Relaxed crystal structures

SrCu4P2 (R-3m), relaxed in r2SCAN+rVV10:
{"group": "R-3m", "cell": {"a": 4.02, "c": 23.156}, "sites": [["Sr", "3a", 0, 0, 0], ["Cu", "6c", 0, 0, 0.4356], ["Cu", "6c", 0, 0, 0.1447], ["P", "6c", 0, 0, 0.2453]]}

SrCu4P2 (P42/mnm), relaxed in r2SCAN+rVV10:
{"group": "P4_2/mnm", "cell": {"a": 7.396, "c": 3.794}, "sites": [["Sr", "2b", 0, 0, 0.5], ["Cu", "8i", 0.3396, 0.9168, 0], ["P", "4f", 0.2205, 0.2205, 0]]}

NaPd4P2 (P42/mnm), relaxed in r2SCAN+rVV10:
{"group": "P4_2/mnm", "cell": {"a": 7.796, "c": 3.586}, "sites": [["Na", "2b", 0, 0, 0.5], ["Pd", "8i", 0.3167, 0.9326, 0], ["P", "4f", 0.2352, 0.2352, 0]]}

NaPd4P2 (Cmmm), relaxed in r2SCAN+rVV10:
{"group": "Cmmm", "cell": {"a": 4.112, "b": 12.857, "c": 4.105}, "sites": [["Na", "2a", 0, 0, 0], ["Pd", "4i", 0, 0.3297, 0], ["Pd", "4j", 0, 0.1739, 0.5], ["P", "4j", 0, 0.4138, 0.5]]}

KPd4P2 (Cmmm), relaxed in r2SCAN+rVV10:
{"group": "Cmmm", "cell": {"a": 4.044, "b": 16.068, "c": 4.001}, "sites": [["K", "2a", 0, 0, 0], ["Pd", "4i", 0, 0.3128, 0], ["Pd", "4j", 0, 0.186, 0.5], ["P", "4j", 0, 0.3846, 0.5]]}

CaRh4P2 (Cmmm), relaxed in r2SCAN+rVV10:
{"group": "Cmmm", "cell": {"a": 4.01, "b": 13.238, "c": 3.967}, "sites": [["Ca", "2a", 0, 0, 0], ["Rh", "4i", 0, 0.3251, 0], ["Rh", "4j", 0, 0.1746, 0.5], ["P", "4j", 0, 0.4089, 0.5]]}

NaAg4P2 (Cmmm), relaxed in r2SCAN+rVV10:
{"group": "Cmmm", "cell": {"a": 4.148, "b": 14.551, "c": 4.132}, "sites": [["Na", "2a", 0, 0, 0], ["Ag", "4i", 0, 0.3207, 0], ["Ag", "4j", 0, 0.1779, 0.5], ["P", "4j", 0, 0.4267, 0.5]]}

MgPd4P2 (Cmmm), relaxed in r2SCAN+rVV10:
{"group": "Cmmm", "cell": {"a": 4.129, "b": 12.417, "c": 4.178}, "sites": [["Mg", "2a", 0, 0, 0], ["Pd", "4i", 0, 0.3355, 0], ["Pd", "4j", 0, 0.1702, 0.5], ["P", "4j", 0, 0.414, 0.5]]}

LiPd4P2 (Cmmm), relaxed in r2SCAN+rVV10:
{"group": "Cmmm", "cell": {"a": 4.077, "b": 12.688, "c": 4.08}, "sites": [["Li", "2a", 0, 0, 0], ["Pd", "4i", 0, 0.3322, 0], ["Pd", "4j", 0, 0.1717, 0.5], ["P", "4j", 0, 0.4152, 0.5]]}

NaPd4P2 (Cmmm), relaxed in PBEsol:
{"group": "Cmmm", "cell": {"a": 4.103, "b": 12.829, "c": 4.095}, "sites": [["Na", "2a", 0, 0, 0], ["Pd", "4i", 0, 0.3289, 0], ["Pd", "4j", 0, 0.1743, 0.5], ["P", "4j", 0, 0.4126, 0.5]]}

NaPd4P2 (P42/mnm), relaxed in PBEsol:
{"group": "P4_2/mnm", "cell": {"a": 7.756, "c": 3.588}, "sites": [["Na", "2b", 0, 0, 0.5], ["Pd", "8i", 0.3178, 0.9318, 0], ["P", "4f", 0.235, 0.235, 0]]}

NaPd4P2 (P4/nmm), relaxed in r2SCAN+rVV10:
{"group": "P4/nmm", "origin": 1, "cell": {"a": 4.064, "c": 13.111}, "sites": [["Pd", "2a", 0, 0, 0], ["Pd", "4f", 0, 0, 0.3544], ["Pd", "2c", 0, 0.5, 0.4972], ["P", "2c", 0, 0.5, 0.1025], ["P", "2c", 0, 0.5, 0.2663], ["Na", "2c", 0, 0.5, 0.8185]]}

NaPd4P2 (R-3m), relaxed in r2SCAN+rVV10:
{"group": "R-3m", "cell": {"a": 4.131, "c": 23.359}, "sites": [["Na", "3a", 0, 0, 0], ["Pd", "6c", 0, 0, 0.4169], ["Pd", "6c", 0, 0, 0.1379], ["P", "6c", 0, 0, 0.2406]]}
